Relaxed crystal structures

Rb2PdCl6 (Fm-3m), relaxed in HSEsol:
{"group": "Fm-3m", "cell": {"a": 9.881}, "sites": [["Rb", "8c", 0.25, 0.25, 0.25], ["Pd", "4a", 0, 0, 0], ["Cl", "24e", 0.2323, 0, 0]]}

Rb2PdBr6 (Fm-3m), relaxed in HSEsol:
{"group": "Fm-3m", "cell": {"a": 10.359}, "sites": [["Rb", "8c", 0.25, 0.25, 0.25], ["Pd", "4a", 0, 0, 0], ["Br", "24e", 0.2363, 0, 0]]}

Cs2PdBr6 (Fm-3m), relaxed in HSEsol:
{"group": "Fm-3m", "cell": {"a": 10.626}, "sites": [["Cs", "8c", 0.25, 0.25, 0.25], ["Pd", "4a", 0, 0, 0], ["Br", "24e", 0.2308, 0, 0]]}

Cs2PtBr6 (Fm-3m), relaxed in HSEsol:
{"group": "Fm-3m", "cell": {"a": 10.655}, "sites": [["Cs", "8c", 0.25, 0.25, 0.25], ["Pt", "4a", 0, 0, 0], ["Br", "24e", 0.2306, 0, 0]]}

Cs2PtI6 (Fm-3m), relaxed in HSEsol:
{"group": "Fm-3m", "cell": {"a": 11.349}, "sites": [["Cs", "8c", 0.25, 0.25, 0.25], ["Pt", "4a", 0, 0, 0], ["I", "24e", 0.2341, 0, 0]]}

Cs2GeBr6 (Fm-3m), relaxed in HSE06:
{"group": "Fm-3m", "cell": {"a": 10.994}, "sites": [["Cs", "8c", 0.25, 0.25, 0.25], ["Ge", "4a", 0, 0, 0], ["Br", "24e", 0.2264, 0, 0]]}

Cs2TiI6 (Fm-3m), relaxed in HSEsol:
{"group": "Fm-3m", "cell": {"a": 11.401}, "sites": [["Cs", "8c", 0.25, 0.25, 0.25], ["Ti", "4a", 0, 0, 0], ["I", "24e", 0.2391, 0, 0]]}

Cs2TeI6 (Fm-3m), relaxed in HSEsol:
{"group": "Fm-3m", "cell": {"a": 11.636}, "sites": [["Cs", "8c", 0.25, 0.25, 0.25], ["Te", "4a", 0, 0, 0], ["I", "24e", 0.2502, 0, 0]]}

Cs2PdBr6 (P63mc), relaxed in HSEsol:
{"group": "P6_3mc", "cell": {"a": 7.475, "c": 12.299}, "sites": [["Cs", "2b", "1/3", "2/3", 0.885], ["Cs", "2a", 0, 0, 0.6398], ["Pd", "2b", "1/3", "2/3", 0.2617], ["Br", "6c", 0.1771, 0.8229, 0.3754], ["Br", "6c", 0.4866, 0.5134, 0.1453]]}

Cs2PdBr6 (P-3m1), relaxed in HSEsol:
{"group": "P-3m1", "cell": {"a": 7.389, "c": 6.604}, "sites": [["Cs", "2d", "1/3", "2/3", 0.7715], ["Pd", "1a", 0, 0, 0], ["Br", "6i", 0.1571, 0.8429, 0.2127]]}
